Relaxed structures from a DFT study of the aqueous equilibrium [Hf(OH)6]²⁻ + Cl⁻ + H⁺ ⇌ [HfCl(OH)5]²⁻ + H2O

They can include metastable forms and fragments. Learned potentials proposed many of the starting structures.

A dissolved species (1 Cl, 5 H, 1 Hf and 5 O atoms, charge -2, singlet), relaxed in B3LYP-D4 in a continuum of water:
12
pbc="F F F"
Hf -0.071 0.069 0.134
Cl -1.85 -1.535 -1.121
O -0.172 -1.118 1.869
O 1.322 -1.242 -0.706
O -1.78 1.09 0.733
O 1.295 1.263 1.114
O 0.049 1.307 -1.568
H 0.476 -1.825 1.984
H 1.022 -1.961 -1.277
H -2.656 0.805 0.442
H 1.63 2.024 0.619
H 0.735 1.121 -2.222

A dissolved species (1 Cl, 5 H, 1 Hf and 5 O atoms, charge -2, singlet), relaxed in B3LYP-D4 in a continuum of water:
12
pbc="F F F"
Hf 0.025 -0.066 0.055
Cl -0.24 2.533 0.742
O -1.958 -0.178 0.682
O 0.623 -0.561 2.013
O 0.238 -2.058 -0.435
O -0.57 0.37 -1.922
O 1.955 0.524 -0.46
H -1.506 0.263 -2.139
H -2.427 0.62 0.96
H 0.057 -2.295 -1.356
H 1.571 -0.592 2.204
H 2.231 1.442 -0.343

A dissolved species (1 Cl, 5 H, 1 Hf and 5 O atoms, charge -2, singlet), relaxed in B3LYP-D4 in a continuum of water:
12
pbc="F F F"
Hf -0.058 -0.072 0.146
Cl -1.808 -0.111 -1.884
O -1.536 0.41 1.543
O 1.397 -0.308 1.578
O 0.094 2.021 -0.083
O 1.411 -0.334 -1.332
O -0.595 -2.096 0.316
H 2.298 -0.526 1.301
H -1.748 1.338 1.71
H 0.681 2.336 -0.783
H -1.308 -2.425 -0.247
H 1.173 -0.234 -2.263

A dissolved species (1 Cl, 5 H, 1 Hf and 5 O atoms, charge -2, singlet), relaxed in B3LYP-D4 in a continuum of water:
12
pbc="F F F"
Hf -0.039 -0.017 -0.106
Cl -0.253 2.482 0.849
O -1.944 -0.347 0.697
O 0.812 -0.604 1.735
O -0.191 -1.876 -0.975
O -0.672 0.888 -1.893
O 1.951 0.305 -0.663
H -0.748 1.851 -1.903
H -2.272 0.183 1.435
H 0.505 -2.157 -1.585
H 0.192 -0.825 2.442
H 2.66 0.118 -0.033

A dissolved species (1 Cl, 5 H, 1 Hf and 5 O atoms, charge -2, singlet), relaxed in B3LYP-D4 in a continuum of water:
12
pbc="F F F"
Hf -0.018 -0.002 -0.007
Cl 2.264 -0.522 -1.344
O -1.835 0.535 0.82
O 0.832 -0.921 1.674
O 0.818 1.776 0.745
O -0.549 0.862 -1.836
O -0.772 -1.88 -0.542
H 1.544 -0.478 2.154
H 0.756 2.562 0.186
H -2.558 -0.098 0.717
H 0.099 0.831 -2.552
H -0.581 -2.666 -0.015

A dissolved species (1 Cl, 5 H, 1 Hf and 5 O atoms, charge -2, singlet), relaxed in B3LYP-D4 in a continuum of water:
12
pbc="F F F"
Hf -0.013 0.035 0.147
Cl 1.737 1.357 -1.392
O 1.592 -0.601 1.346
O -1.499 -1.051 1.057
O -0.101 1.578 1.565
O -1.422 1.021 -1.065
O 0.29 -1.569 -1.178
H 2.109 -1.353 1.029
H -1.811 -1.863 0.635
H -0.758 2.274 1.428
H -1.089 1.661 -1.707
H 0.965 -1.491 -1.865

A dissolved species with 12 outer waters (1 Cl, 29 H, 1 Hf and 17 O atoms, charge -2, singlet), relaxed in B3LYP-D4 in a continuum of water:
48
pbc="F F F"
Hf -0.973 -1.002 0.181
Cl -2.763 -2.848 -0.491
O -1.239 -1.302 2.22
O 0.392 -2.614 0.137
O -2.559 0.316 0.084
O 0.436 0.467 0.599
O -0.55 -0.747 -1.898
H -0.587 -1.847 2.687
H 0.126 -3.479 -0.205
H -3.333 0.167 -0.485
H 0.806 0.897 -0.193
H -0.142 -1.49 -2.363
O -2.194 2.967 0.17
H -2.365 1.982 0.151
H -1.491 3.057 0.848
O 2.829 -2.091 -1.013
H 1.926 -2.215 -0.623
H 3.005 -1.124 -0.991
O 2.352 -0.057 2.423
H 3.2 -0.091 1.956
H 1.68 0.15 1.718
O 1.057 1.386 -2.168
H 0.484 0.57 -2.152
H 0.413 2.125 -2.22
O 3.45 0.658 -1.067
H 3.488 0.995 -0.159
H 2.622 1.04 -1.444
O -0.198 2.593 2.106
H 0.1 1.806 1.567
H 0.609 3.072 2.345
O -1.142 3.114 -2.301
H -1.523 3.148 -1.38
H -1.204 4.015 -2.65
O -4.406 -0.488 -2.113
H -3.991 -1.314 -1.798
H -3.69 -0.029 -2.617
O -2.245 0.712 -3.388
H -1.61 0.132 -2.886
H -1.995 1.615 -3.099
O 1.626 -2.762 2.565
H 1.158 -2.787 1.69
H 1.889 -1.817 2.643
O -1.744 0.886 3.767
H -1.581 0.072 3.224
H -1.215 1.571 3.31
O 4.064 -3.309 1.178
H 3.734 -2.878 0.355
H 3.294 -3.225 1.78

A dissolved species with 12 outer waters (1 Cl, 29 H, 1 Hf and 17 O atoms, charge -2, singlet), relaxed in B3LYP-D4 in a continuum of water:
48
pbc="F F F"
Hf -0.679 0.174 -0.253
Cl -2.24 -1.23 -1.916
O -1.654 -0.58 1.456
O 0.492 -1.572 -0.213
O -2.182 1.659 -0.31
O 0.647 1.334 0.793
O 0.187 0.943 -2.009
H -1.645 -1.551 1.541
H 0.561 -2.098 -1.035
H -2.93 1.518 0.299
H 0.961 2.131 0.329
H -0.196 0.802 -2.885
O 1.039 3.456 -1.296
H 0.202 3.843 -0.954
H 0.75 2.591 -1.677
O -4.003 0.643 1.772
H -3.952 1.173 2.581
H -3.146 0.128 1.745
O 2.855 0.328 -2.06
H 1.897 0.584 -2.021
H 3.023 -0.132 -1.206
O -3.242 1.849 -2.798
H -3.159 0.914 -3.051
H -2.867 1.845 -1.877
O 0.389 -2.96 -2.736
H 1.069 -2.445 -3.232
H -0.433 -2.437 -2.786
O 2.48 -1.611 -3.937
H 2.67 -0.892 -3.276
H 2.274 -1.144 -4.761
O 0.265 -3.06 3.983
H 1.221 -3.21 4.015
H 0.162 -2.073 3.952
O -1.468 4.231 -0.29
H -1.759 3.273 -0.253
H -1.391 4.504 0.636
O -0.114 -0.37 3.742
H -0.666 -0.364 2.919
H 0.769 -0.055 3.448
O 2.335 0.45 2.593
H 2.829 1.182 2.993
H 1.735 0.87 1.904
O -0.765 -3.405 1.382
H -0.359 -3.347 2.274
H -0.237 -2.783 0.818
O 3.086 -1.15 0.335
H 2.123 -1.357 0.176
H 3.063 -0.599 1.144
